Relaxed structures from a DFT study of these cases:
- bis(cyclopentadienyl)dihydridomolybdenum adsorbed on a full inhibitor layer of acetylacetone (enol) (bound by Hacac → C5H7O2* + ½ H2; 3.3 per nm²) on bare Mo(110)
- the reaction MoCp2H2 → C10H11Mo* + H* (by C-H scission; MoCp2H2 = bis(cyclopentadienyl)dihydridomolybdenum) at a full inhibitor layer of acetylacetone (enol) (bound by Hacac → C5H7O2* + ½ H2; 3.3 per nm²) on bare Mo(110)
- the reaction MoCp2H2 → MoH(C5H5)2* + H* (MoCp2H2 = bis(cyclopentadienyl)dihydridomolybdenum) at a full inhibitor layer of acetylacetone (enol) (bound by Hacac → C5H7O2* + ½ H2; 3.3 per nm²) on bare Mo(110)
- the reaction [C5H7O2]* + MoCp2H2 → H* + [C5H7O2]MoH(C5H5)2* (MoCp2H2 = bis(cyclopentadienyl)dihydridomolybdenum) at a full inhibitor layer of acetylacetone (enol) (bound by Hacac → C5H7O2* + ½ H2; 3.3 per nm²) on bare Mo(110)
- bis(cyclopentadienyl)dihydridomolybdenum adsorbed on a full inhibitor layer of acetylacetone (enol) (bound by Hacac → C5H7O2* + ½ H2; 3.3 per nm²), less one molecule per cell, on bare Mo(110)
- the reaction MoCp2H2 → C10H11Mo* + H* (by C-H scission; MoCp2H2 = bis(cyclopentadienyl)dihydridomolybdenum) at a full inhibitor layer of acetylacetone (enol) (bound by Hacac → C5H7O2* + ½ H2; 3.3 per nm²), less one molecule per cell, on bare Mo(110)
- the reaction [C5H7O2]* + MoCp2H2 → H* + [C5H7O2]MoH(C5H5)2* (MoCp2H2 = bis(cyclopentadienyl)dihydridomolybdenum) at a full inhibitor layer of acetylacetone (enol) (bound by Hacac → C5H7O2* + ½ H2; 3.3 per nm²), less one molecule per cell, on bare Mo(110)

They can include metastable forms and reference structures, such as a clean host or a free molecule. Learned potentials proposed many of the starting structures, and made any amorphous part.

A slab (C35H47Mo89O10, net moment 0.7 μB), relaxed in r2SCAN+rVV10 with the first 44 atoms held:
181
Lattice="12.9631 0 0 -6.1003 11.8623 0 0 0 30" pbc="T T F"
Mo 6.482 0 6
Mo 9.15 0.539 6
Mo 11.819 1.078 6
Mo 1.525 1.618 6
Mo 4.194 2.157 6
Mo 6.863 2.696 6
Mo 9.532 3.235 6
Mo -0.762 3.774 6
Mo 1.906 4.314 6
Mo 4.575 4.853 6
Mo 7.244 5.392 6
Mo -3.05 5.931 6
Mo -0.381 6.47 6
Mo 2.288 7.01 6
Mo 4.957 7.549 6
Mo 7.625 8.088 6
Mo -2.669 8.627 6
Mo 0 9.166 6
Mo 2.669 9.706 6
Mo 5.338 10.245 6
Mo -4.957 10.784 6
Mo -2.288 11.323 6
Mo 0 0 8.223
Mo 2.669 0.539 8.223
Mo 5.338 1.078 8.223
Mo 8.007 1.618 8.223
Mo 10.676 2.157 8.223
Mo 0.381 2.696 8.223
Mo 3.05 3.235 8.223
Mo 5.719 3.774 8.223
Mo 8.388 4.314 8.223
Mo -1.906 4.853 8.223
Mo 0.763 5.392 8.223
Mo 3.431 5.931 8.223
Mo 6.1 6.47 8.223
Mo 8.769 7.01 8.223
Mo -1.525 7.549 8.223
Mo 1.144 8.088 8.223
Mo 3.813 8.627 8.223
Mo 6.482 9.166 8.223
Mo -3.813 9.706 8.223
Mo -1.144 10.245 8.223
Mo 1.525 10.784 8.223
Mo 4.194 11.323 8.223
Mo 9.144 0.521 10.419
Mo 11.806 1.064 10.423
Mo 6.87 2.665 10.424
Mo 9.524 3.277 10.446
Mo -0.752 3.768 10.435
Mo 1.89 4.331 10.378
Mo 7.656 8.078 10.376
Mo -2.688 8.656 10.407
Mo -2.296 11.317 10.449
Mo 1.542 1.598 10.458
Mo 4.211 2.145 10.497
Mo 4.571 4.851 10.495
Mo 7.253 5.38 10.458
Mo -3.028 5.953 10.465
Mo -0.377 6.49 10.488
Mo 2.284 7.026 10.518
Mo 4.957 7.538 10.451
Mo -0.009 9.179 10.495
Mo 2.67 9.697 10.526
Mo 5.355 10.229 10.459
Mo -4.959 10.797 10.505
Mo 0.392 11.852 10.475
Mo 12.896 0.088 12.614
Mo 5.233 1.084 12.603
Mo 10.684 2.124 12.577
Mo 0.379 2.783 12.57
Mo 2.889 3.236 12.628
Mo 8.354 4.348 12.573
Mo 3.534 5.803 12.618
Mo 6.16 6.552 12.626
Mo 8.815 6.947 12.608
Mo -1.589 7.684 12.623
Mo 6.487 9.028 12.584
Mo 1.5 10.849 12.631
Mo 8.105 1.601 12.687
Mo 0.768 5.45 12.66
Mo 3.813 8.651 12.675
Mo -3.816 9.764 12.655
Mo -1.157 10.278 12.656
Mo 4.18 11.31 12.669
Mo 2.585 0.577 12.755
Mo 5.845 3.735 12.762
Mo -1.692 4.837 12.757
Mo 1.119 8.066 12.761
H 7.351 3.301 13.763
O 9.659 5.443 14.045
O -1.321 3.145 14.137
O 4.898 6.303 14.234
O 5.667 11.161 14.19
O 2.706 11.843 14.21
O 1.273 0.253 14.332
O 5.11 2.373 14.257
O 0.783 6.548 14.347
O 0.371 9.947 14.255
O 2.629 8.418 14.423
C 7.593 9.72 14.418
C 3.729 4.27 14.518
C 5.098 4.914 14.541
C 3.809 2.802 14.605
C -0.489 5.922 14.606
C -2.95 6.699 14.606
C 6.09 9.888 14.557
C 10.888 2.074 14.702
C 9.448 2.278 14.699
C -1.523 6.99 14.694
C -4.441 10.839 14.723
C 8.487 1.202 14.808
H 7.882 8.86 15.011
H 9.086 3.226 15.107
H 2.985 4.711 15.194
H 6.532 0.716 15.529
H 8.076 7.039 15.516
H -1.296 7.745 15.452
C 0.329 9.771 15.562
H -0.363 1.184 15.652
H 0.396 4.281 15.73
C 2.363 8.356 15.697
H -1.765 9.816 15.667
H 3.492 1.067 15.763
C 3.306 2.133 15.844
C 5.851 4.775 15.845
H 6.854 5.199 15.781
C 9.135 6.994 15.788
C 7.471 1.129 15.894
C 11.564 1.442 15.872
C -0.341 5.078 15.857
C 5.516 9.46 15.874
H 4.435 9.61 15.883
H 2.235 2.283 15.981
H 5.956 3.726 16.114
H -1.296 4.634 16.143
H 4.04 7.09 16.06
H 5.732 8.41 16.066
H -1.014 11.34 16.066
H 11.03 0.545 16.18
C 1.287 9.053 16.249
C -0.914 10.258 16.198
C -4.036 10.832 16.182
H 7.278 2.126 16.289
H -3.533 7.923 16.273
H -3.167 11.433 16.414
H 9.253 6.149 16.487
H -3.858 9.821 16.54
C 3.132 7.41 16.558
H 7.842 0.495 16.71
H 11.531 2.164 16.698
H 3.844 2.511 16.723
H 5.299 5.278 16.65
H -0.015 5.737 16.673
H 2.511 6.523 16.729
H 5.943 10.063 16.686
H -4.878 11.246 16.751
H 1.125 8.926 17.312
H -0.97 10.015 17.258
H 3.362 7.849 17.531
H 6.99 6.661 17.639
C 9.624 4.209 17.745
H 8.878 2.118 18.004
C 9.406 2.963 18.418
H -2.226 5.992 18.535
C 10.375 4.985 18.7
C 7.085 6.474 18.696
H 7.2 3.566 18.851
H 5.328 5.175 19.134
H 8.945 7.575 19.251
Mo 8.312 4.666 19.473
C 6.209 5.686 19.487
C 8.122 6.945 19.55
C 9.937 2.997 19.741
C 10.541 4.265 19.928
H 9.88 2.214 20.483
H 7.852 3.585 20.683
H -1.925 4.594 20.831
C 6.688 5.689 20.825
C 7.877 6.46 20.871
H 6.236 5.175 21.656
H 8.473 6.657 21.747

A slab (C30H40Mo89O8), relaxed in r2SCAN+rVV10 with the first 44 atoms held:
167
Lattice="12.9631 0 0 -6.1003 11.8623 0 0 0 27.5" pbc="T T F"
Mo 6.482 0 6
Mo 9.15 0.539 6
Mo 11.819 1.078 6
Mo 1.525 1.618 6
Mo 4.194 2.157 6
Mo 6.863 2.696 6
Mo 9.532 3.235 6
Mo -0.762 3.774 6
Mo 1.906 4.314 6
Mo 4.575 4.853 6
Mo 7.244 5.392 6
Mo -3.05 5.931 6
Mo -0.381 6.47 6
Mo 2.288 7.01 6
Mo 4.957 7.549 6
Mo 7.625 8.088 6
Mo -2.669 8.627 6
Mo 0 9.166 6
Mo 2.669 9.706 6
Mo 5.338 10.245 6
Mo -4.957 10.784 6
Mo -2.288 11.323 6
Mo 0 0 8.223
Mo 2.669 0.539 8.223
Mo 5.338 1.078 8.223
Mo 8.007 1.618 8.223
Mo 10.676 2.157 8.223
Mo 0.381 2.696 8.223
Mo 3.05 3.235 8.223
Mo 5.719 3.774 8.223
Mo 8.388 4.314 8.223
Mo -1.906 4.853 8.223
Mo 0.763 5.392 8.223
Mo 3.431 5.931 8.223
Mo 6.1 6.47 8.223
Mo 8.769 7.01 8.223
Mo -1.525 7.549 8.223
Mo 1.144 8.088 8.223
Mo 3.813 8.627 8.223
Mo 6.482 9.166 8.223
Mo -3.813 9.706 8.223
Mo -1.144 10.245 8.223
Mo 1.525 10.784 8.223
Mo 4.194 11.323 8.223
Mo 9.155 0.516 10.424
Mo 11.815 1.069 10.439
Mo 6.862 2.675 10.435
Mo -0.75 3.766 10.444
Mo 1.894 4.338 10.383
Mo 7.261 5.388 10.449
Mo 7.629 8.065 10.421
Mo -2.69 8.635 10.388
Mo -2.263 11.325 10.443
Mo 1.555 1.609 10.463
Mo 4.211 2.156 10.506
Mo 9.525 3.266 10.45
Mo 4.584 4.856 10.507
Mo -3.037 5.942 10.489
Mo -0.389 6.486 10.5
Mo 2.272 7.01 10.459
Mo 4.97 7.546 10.462
Mo -0.006 9.166 10.474
Mo 2.675 9.703 10.491
Mo 5.36 10.251 10.455
Mo -4.958 10.806 10.496
Mo 0.402 11.859 10.461
Mo -0.004 0.072 12.61
Mo 10.689 2.114 12.577
Mo 0.404 2.79 12.576
Mo 8.358 4.307 12.608
Mo 3.458 5.893 12.625
Mo 8.829 6.944 12.64
Mo -1.604 7.719 12.649
Mo 3.745 8.591 12.551
Mo 6.54 9.079 12.642
Mo -3.798 9.754 12.573
Mo -1.125 10.332 12.6
Mo 1.468 10.759 12.632
Mo 2.609 0.553 12.749
Mo 5.261 1.094 12.663
Mo 8.057 1.614 12.65
Mo 2.905 3.271 12.653
Mo 5.891 3.778 12.727
Mo 0.744 5.453 12.664
Mo 6.128 6.493 12.705
Mo 1.146 8.123 12.696
Mo 4.195 11.315 12.674
Mo -1.694 4.832 12.778
O 9.687 5.449 14.087
O 5.8 10.85 14.061
O 2.641 11.854 14.143
O -1.4 3.126 14.204
O 5.152 2.501 14.264
O 4.757 6.534 14.255
O 0.846 6.618 14.325
O 1.389 0.255 14.39
C 3.764 4.419 14.476
C 5.087 5.166 14.52
C 9.304 2.305 14.635
C 3.857 2.955 14.627
C -0.41 5.974 14.622
C -2.907 6.71 14.642
C 7.837 9.712 14.566
C -4.177 10.843 14.583
C 8.344 1.209 14.742
C 10.75 2.077 14.699
C -1.474 7.008 14.695
C 6.383 9.74 14.678
H 8.917 3.247 15.042
H 3.02 4.867 15.147
H 8.222 8.868 15.117
H -1.248 7.819 15.393
H -2.279 11.384 15.473
H 6.571 0.373 15.586
H 12.414 1.055 15.583
H 4.595 9.039 15.608
H 0.49 4.314 15.703
H 8.174 6.981 15.694
H -2.777 9.733 15.748
C -3.146 10.754 15.682
C 11.373 1.293 15.805
C 5.829 5.049 15.833
H 6.759 5.614 15.81
C 5.65 9.187 15.846
H 1.913 9.865 15.843
C 7.378 1.055 15.867
H 3.378 1.296 15.917
C 3.34 2.378 15.911
C -0.232 5.119 15.863
C 9.248 6.977 15.888
H 10.826 0.363 15.969
H 6.068 4.007 16.042
H 6.935 2.019 16.116
H 2.301 2.674 16.064
H 6.062 8.217 16.126
H -1.18 4.664 16.154
H 2.044 7.218 16.283
H -3.431 7.914 16.363
H -0.489 9.877 16.373
H 5.199 5.438 16.645
H 9.458 6.172 16.604
H 11.337 1.882 16.731
H 0.122 5.755 16.684
C 2.36 9.396 16.709
H 5.715 9.86 16.71
H -3.57 11.035 16.655
H 7.88 0.658 16.758
H 3.935 2.753 16.755
C 2.435 7.983 16.936
C -0.576 9.695 17.434
H -1.174 7.522 17.555
C 3.033 10.068 17.781
H 3.213 11.126 17.878
C -0.916 8.444 18.049
C 3.159 7.789 18.138
H -0.131 11.71 18.331
C -0.377 10.67 18.467
H 3.368 6.837 18.599
Mo 1.205 9.017 18.581
C 3.523 9.055 18.66
H 1.224 7.625 19.53
C -0.92 8.665 19.458
H 4.065 9.225 19.575
C -0.597 10.019 19.707
H 1.703 9.568 20.092
H -1.118 7.919 20.209
H -0.504 10.474 20.679

A slab (C30H40Mo89O8), relaxed in r2SCAN+rVV10 with the first 44 atoms held:
167
Lattice="12.9631 0 0 -6.1003 11.8623 0 0 0 27.5" pbc="T T F"
Mo 6.482 0 6
Mo 9.15 0.539 6
Mo 11.819 1.078 6
Mo 1.525 1.618 6
Mo 4.194 2.157 6
Mo 6.863 2.696 6
Mo 9.532 3.235 6
Mo -0.762 3.774 6
Mo 1.906 4.314 6
Mo 4.575 4.853 6
Mo 7.244 5.392 6
Mo -3.05 5.931 6
Mo -0.381 6.47 6
Mo 2.288 7.01 6
Mo 4.957 7.549 6
Mo 7.625 8.088 6
Mo -2.669 8.627 6
Mo 0 9.166 6
Mo 2.669 9.706 6
Mo 5.338 10.245 6
Mo -4.957 10.784 6
Mo -2.288 11.323 6
Mo 0 0 8.223
Mo 2.669 0.539 8.223
Mo 5.338 1.078 8.223
Mo 8.007 1.618 8.223
Mo 10.676 2.157 8.223
Mo 0.381 2.696 8.223
Mo 3.05 3.235 8.223
Mo 5.719 3.774 8.223
Mo 8.388 4.314 8.223
Mo -1.906 4.853 8.223
Mo 0.763 5.392 8.223
Mo 3.431 5.931 8.223
Mo 6.1 6.47 8.223
Mo 8.769 7.01 8.223
Mo -1.525 7.549 8.223
Mo 1.144 8.088 8.223
Mo 3.813 8.627 8.223
Mo 6.482 9.166 8.223
Mo -3.813 9.706 8.223
Mo -1.144 10.245 8.223
Mo 1.525 10.784 8.223
Mo 4.194 11.323 8.223
Mo 9.156 0.516 10.424
Mo 11.815 1.069 10.439
Mo 6.863 2.676 10.436
Mo -0.75 3.766 10.444
Mo 1.893 4.338 10.383
Mo 7.261 5.388 10.448
Mo 7.629 8.064 10.421
Mo -2.689 8.635 10.387
Mo -2.263 11.325 10.443
Mo 1.555 1.609 10.462
Mo 4.211 2.156 10.506
Mo 9.525 3.266 10.45
Mo 4.585 4.856 10.506
Mo -3.037 5.942 10.489
Mo -0.388 6.486 10.5
Mo 2.272 7.01 10.458
Mo 4.97 7.547 10.462
Mo -0.005 9.167 10.474
Mo 2.675 9.702 10.491
Mo 5.359 10.251 10.455
Mo -4.959 10.806 10.496
Mo 0.402 11.859 10.461
Mo -0.004 0.072 12.61
Mo 10.69 2.115 12.576
Mo 0.405 2.789 12.576
Mo 8.358 4.307 12.608
Mo 3.458 5.892 12.622
Mo 8.827 6.944 12.639
Mo -1.606 7.719 12.649
Mo 3.746 8.59 12.552
Mo 6.54 9.08 12.643
Mo -3.798 9.754 12.572
Mo -1.125 10.332 12.6
Mo 1.469 10.759 12.632
Mo 2.609 0.551 12.749
Mo 5.261 1.094 12.662
Mo 8.058 1.613 12.65
Mo 2.905 3.272 12.653
Mo 5.891 3.777 12.725
Mo 0.744 5.452 12.663
Mo 6.128 6.488 12.707
Mo 1.146 8.124 12.696
Mo 4.195 11.316 12.674
Mo -1.693 4.833 12.778
O 9.688 5.45 14.086
O 5.801 10.85 14.06
O 2.641 11.856 14.144
O -1.398 3.127 14.204
O 5.153 2.502 14.262
O 4.753 6.54 14.253
O 0.847 6.618 14.325
O 1.39 0.256 14.39
C 3.766 4.421 14.475
C 5.087 5.173 14.518
C 9.305 2.307 14.633
C 3.859 2.957 14.626
C -0.408 5.973 14.623
C -2.905 6.712 14.64
C 7.838 9.712 14.565
C -4.175 10.844 14.581
C 8.344 1.212 14.741
C 10.751 2.078 14.698
C -1.471 7.008 14.696
C 6.384 9.74 14.678
H 8.919 3.25 15.039
H 3.021 4.868 15.148
H 8.224 8.87 15.117
H -1.245 7.818 15.396
H -2.279 11.386 15.474
H 6.573 0.375 15.589
H 12.414 1.054 15.585
H 4.597 9.043 15.611
H 0.495 4.316 15.704
H 8.175 6.988 15.689
H -2.772 9.732 15.741
C -3.144 10.753 15.68
C 11.371 1.292 15.804
C 5.832 5.055 15.829
H 6.76 5.625 15.807
C 5.653 9.189 15.847
H 1.911 9.881 15.848
C 7.378 1.061 15.867
H 3.365 1.296 15.907
C 3.343 2.379 15.91
C -0.229 5.119 15.863
C 9.248 6.979 15.885
H 10.825 0.362 15.966
H 6.078 4.013 16.033
H 6.932 2.025 16.108
H 2.309 2.689 16.072
H 6.063 8.218 16.127
H -1.176 4.663 16.154
H 2.052 7.233 16.283
H -3.428 7.914 16.364
H -0.49 9.897 16.387
H 5.202 5.437 16.645
H 9.453 6.171 16.599
H 11.333 1.878 16.732
H 0.123 5.757 16.684
C 2.362 9.411 16.711
H 5.719 9.862 16.71
H -3.569 11.027 16.654
H 7.88 0.672 16.761
H 3.949 2.739 16.752
C 2.442 7.999 16.937
C -0.572 9.71 17.448
H -1.169 7.536 17.558
C 3.036 10.083 17.783
H 3.212 11.142 17.881
C 3.17 7.806 18.137
C -0.909 8.454 18.057
H -0.127 11.719 18.356
C -0.372 10.677 18.486
H 3.383 6.854 18.596
Mo 1.212 9.024 18.586
C 3.531 9.072 18.659
H 1.237 7.627 19.529
C -0.908 8.667 19.467
H 4.076 9.242 19.572
C -0.585 10.02 19.723
H 1.715 9.571 20.096
H -1.103 7.917 20.215
H -0.489 10.47 20.697

A slab (C20H28Mo88O8), relaxed in r2SCAN+rVV10 with the first 44 atoms held:
144
Lattice="12.9631 0 0 -6.1003 11.8623 0 0 0 25" pbc="T T F"
Mo 6.482 0 6
Mo 9.15 0.539 6
Mo 11.819 1.078 6
Mo 1.525 1.618 6
Mo 4.194 2.157 6
Mo 6.863 2.696 6
Mo 9.532 3.235 6
Mo -0.762 3.774 6
Mo 1.906 4.314 6
Mo 4.575 4.853 6
Mo 7.244 5.392 6
Mo -3.05 5.931 6
Mo -0.381 6.47 6
Mo 2.288 7.01 6
Mo 4.957 7.549 6
Mo 7.625 8.088 6
Mo -2.669 8.627 6
Mo 0 9.166 6
Mo 2.669 9.706 6
Mo 5.338 10.245 6
Mo -4.957 10.784 6
Mo -2.288 11.323 6
Mo 0 0 8.223
Mo 2.669 0.539 8.223
Mo 5.338 1.078 8.223
Mo 8.007 1.618 8.223
Mo 10.676 2.157 8.223
Mo 0.381 2.696 8.223
Mo 3.05 3.235 8.223
Mo 5.719 3.774 8.223
Mo 8.388 4.314 8.223
Mo -1.906 4.853 8.223
Mo 0.763 5.392 8.223
Mo 3.431 5.931 8.223
Mo 6.1 6.47 8.223
Mo 8.769 7.01 8.223
Mo -1.525 7.549 8.223
Mo 1.144 8.088 8.223
Mo 3.813 8.627 8.223
Mo 6.482 9.166 8.223
Mo -3.813 9.706 8.223
Mo -1.144 10.245 8.223
Mo 1.525 10.784 8.223
Mo 4.194 11.323 8.223
Mo 9.155 0.517 10.423
Mo 11.817 1.07 10.438
Mo 6.863 2.674 10.431
Mo -0.75 3.768 10.442
Mo 1.894 4.338 10.385
Mo 7.629 8.066 10.42
Mo -2.692 8.634 10.391
Mo -2.268 11.323 10.449
Mo 1.555 1.609 10.46
Mo 4.214 2.157 10.503
Mo 9.525 3.266 10.45
Mo 4.584 4.856 10.508
Mo 7.26 5.387 10.451
Mo -3.038 5.943 10.49
Mo -0.389 6.486 10.499
Mo 2.271 7.008 10.459
Mo 4.968 7.544 10.461
Mo -0.008 9.166 10.475
Mo 2.673 9.701 10.488
Mo 5.36 10.252 10.453
Mo -4.96 10.805 10.499
Mo 0.403 11.857 10.461
Mo 3.739 8.588 12.544
Mo 0.012 0.072 12.615
Mo 10.693 2.117 12.573
Mo 0.401 2.791 12.578
Mo 2.903 3.266 12.649
Mo 8.359 4.304 12.608
Mo 3.465 5.892 12.637
Mo 8.822 6.947 12.645
Mo 6.52 9.079 12.645
Mo -3.807 9.743 12.587
Mo -1.129 10.327 12.602
Mo 1.473 10.757 12.631
Mo 2.606 0.567 12.74
Mo 5.266 1.089 12.656
Mo 8.059 1.613 12.651
Mo 5.894 3.766 12.73
Mo 0.747 5.453 12.668
Mo 6.13 6.501 12.697
Mo -1.604 7.72 12.653
Mo 1.147 8.121 12.697
Mo 4.194 11.315 12.667
Mo -1.696 4.84 12.775
O 9.689 5.451 14.086
O 5.792 10.874 14.059
O 2.649 11.858 14.13
O -1.392 3.134 14.196
O 5.16 2.474 14.265
O 4.793 6.494 14.269
O 0.842 6.627 14.322
O 1.412 0.216 14.394
C 3.774 4.39 14.476
C 5.107 5.12 14.519
C 9.312 2.308 14.63
C 3.862 2.924 14.618
C -0.415 5.986 14.619
C -2.912 6.711 14.648
C 7.794 9.691 14.604
C -4.188 10.79 14.601
C 8.354 1.208 14.74
C 10.759 2.083 14.694
C -1.479 7.021 14.707
C 6.337 9.748 14.681
H 8.923 3.247 15.04
H 3.034 4.842 15.15
H 8.156 8.833 15.149
H -1.257 7.809 15.436
H -2.276 11.329 15.459
H 6.604 0.351 15.608
H -0.537 1.06 15.575
H 4.491 9.138 15.564
H 0.5 4.339 15.708
H 8.167 6.951 15.705
H -2.763 9.676 15.744
C -3.138 10.697 15.685
C 11.387 1.307 15.802
C 5.856 4.982 15.826
H 6.792 5.538 15.801
C 5.549 9.218 15.833
C 7.409 1.039 15.879
H 3.35 1.254 15.88
C 3.335 2.337 15.894
C -0.236 5.132 15.86
C 9.24 6.957 15.898
H 10.836 0.384 15.981
H 6.088 3.936 16.023
H 6.965 1.996 16.146
H 2.303 2.652 16.052
H -1.18 4.666 16.143
H 5.895 8.22 16.102
H -3.45 7.894 16.379
H 5.237 5.366 16.648
H 9.46 6.148 16.605
H 11.362 1.905 16.723
H 3.942 2.684 16.741
H 0.1 5.778 16.68
H 5.638 9.874 16.709
H -3.55 10.982 16.662
H 7.936 0.64 16.756

A slab (C30H40Mo89O8), relaxed in r2SCAN+rVV10 with the first 44 atoms held:
167
Lattice="12.9631 0 0 -6.1003 11.8623 0 0 0 27.5" pbc="T T F"
Mo 6.482 0 6
Mo 9.15 0.539 6
Mo 11.819 1.078 6
Mo 1.525 1.618 6
Mo 4.194 2.157 6
Mo 6.863 2.696 6
Mo 9.532 3.235 6
Mo -0.762 3.774 6
Mo 1.906 4.314 6
Mo 4.575 4.853 6
Mo 7.244 5.392 6
Mo -3.05 5.931 6
Mo -0.381 6.47 6
Mo 2.288 7.01 6
Mo 4.957 7.549 6
Mo 7.625 8.088 6
Mo -2.669 8.627 6
Mo 0 9.166 6
Mo 2.669 9.706 6
Mo 5.338 10.245 6
Mo -4.957 10.784 6
Mo -2.288 11.323 6
Mo 0 0 8.223
Mo 2.669 0.539 8.223
Mo 5.338 1.078 8.223
Mo 8.007 1.618 8.223
Mo 10.676 2.157 8.223
Mo 0.381 2.696 8.223
Mo 3.05 3.235 8.223
Mo 5.719 3.774 8.223
Mo 8.388 4.314 8.223
Mo -1.906 4.853 8.223
Mo 0.763 5.392 8.223
Mo 3.431 5.931 8.223
Mo 6.1 6.47 8.223
Mo 8.769 7.01 8.223
Mo -1.525 7.549 8.223
Mo 1.144 8.088 8.223
Mo 3.813 8.627 8.223
Mo 6.482 9.166 8.223
Mo -3.813 9.706 8.223
Mo -1.144 10.245 8.223
Mo 1.525 10.784 8.223
Mo 4.194 11.323 8.223
Mo 9.133 0.521 10.416
Mo 11.817 1.047 10.412
Mo 1.544 1.596 10.448
Mo 6.853 2.677 10.428
Mo 9.513 3.258 10.437
Mo -0.752 3.766 10.421
Mo 1.89 4.342 10.371
Mo 7.258 5.388 10.437
Mo 7.646 8.064 10.41
Mo -2.651 8.66 10.44
Mo 4.21 2.166 10.493
Mo 4.587 4.866 10.497
Mo -3.032 5.949 10.471
Mo -0.371 6.505 10.512
Mo 2.278 7.008 10.456
Mo 4.966 7.557 10.462
Mo 0.015 9.171 10.51
Mo 2.671 9.703 10.519
Mo 5.372 10.237 10.451
Mo -4.952 10.782 10.471
Mo -2.286 11.332 10.455
Mo 0.372 11.847 10.509
Mo 10.711 2.108 12.52
Mo 0.406 2.774 12.544
Mo 3.807 8.642 12.549
Mo -3.816 9.715 12.549
Mo 12.907 0.046 12.623
Mo 2.586 0.587 12.637
Mo 5.234 1.161 12.635
Mo 2.9 3.287 12.631
Mo 8.351 4.29 12.602
Mo 0.744 5.448 12.644
Mo 3.449 5.92 12.588
Mo 8.82 6.924 12.617
Mo 6.569 9.085 12.603
Mo 8.023 1.638 12.683
Mo 5.872 3.809 12.72
Mo -1.688 4.845 12.729
Mo 6.134 6.469 12.706
Mo -1.613 7.671 12.702
Mo 1.534 10.857 12.72
Mo 4.212 11.326 12.689
Mo 1.149 8.124 12.818
Mo -1.16 10.353 12.849
H -0.418 8.726 13.869
O -1.278 3.165 14.04
O 9.632 5.383 14.026
H 1.704 9.545 14.05
O 8.851 0.16 14.169
O 4.732 6.583 14.24
H -2.189 11.162 14.237
O 5.141 2.566 14.266
O 5.65 11.082 14.284
O 1.281 0.239 14.419
O 0.807 6.426 14.383
C 9.401 2.501 14.453
C 3.72 4.458 14.465
C 5.041 5.212 14.514
C 7.718 9.744 14.482
C 6.087 9.786 14.541
C 10.823 2.202 14.623
C 3.835 2.999 14.601
C -0.474 5.788 14.615
C -2.956 6.562 14.689
C 8.464 1.408 14.758
C -1.544 6.807 14.772
H 9.027 3.443 14.877
H 2.962 4.897 15.127
H 7.985 8.91 15.124
C -1.435 10.793 15.097
C -4.804 10.974 15.073
H 2.838 7.918 15.301
H 5.788 0.813 15.367
Mo 0.371 9.644 15.374
H -1.303 7.554 15.528
H 8.068 6.925 15.571
H -0.507 1.349 15.674
H 3.265 1.261 15.716
H 0.406 4.086 15.665
C 11.396 1.549 15.832
C 3.262 2.343 15.818
C -0.347 4.862 15.816
C 5.752 5.078 15.843
H 4.535 8.979 15.764
C 5.591 9.206 15.829
C -0.69 11.78 15.826
H 6.683 5.64 15.857
C 9.109 6.809 15.875
H -2.577 9.07 15.88
H 10.896 0.606 16.046
H 2.232 2.669 15.97
H 5.981 4.032 16.041
H -1.302 4.381 16.016
H 6.1 8.266 16.041
C 2.254 8.467 16.025
H 3.122 10.548 16.023
C -1.892 9.868 16.106
C 7.993 1.385 16.178
H 7.481 0.463 16.404
H 7.312 2.221 16.358
C 2.401 9.843 16.403
H 9.173 5.935 16.537
H -3.555 7.679 16.454
C -4.665 11.1 16.549
H 5.1 5.456 16.643
H 11.29 2.209 16.703
H 3.851 2.602 16.709
H -0.089 5.433 16.712
H 0.839 6.913 16.714
H 5.737 9.9 16.667
C 1.184 7.925 16.774
H -3.85 11.76 16.84
H 8.846 1.496 16.858
H -5.6 11.556 16.903
H -4.551 10.135 17.037
C -1.032 11.661 17.223
C -1.748 10.507 17.391
C 1.472 10.087 17.45
C 0.727 8.92 17.669
H 5.395 0.472 18.004
H 1.339 11.022 17.967
H -2.098 10.1 18.331
H -0.082 8.809 18.371
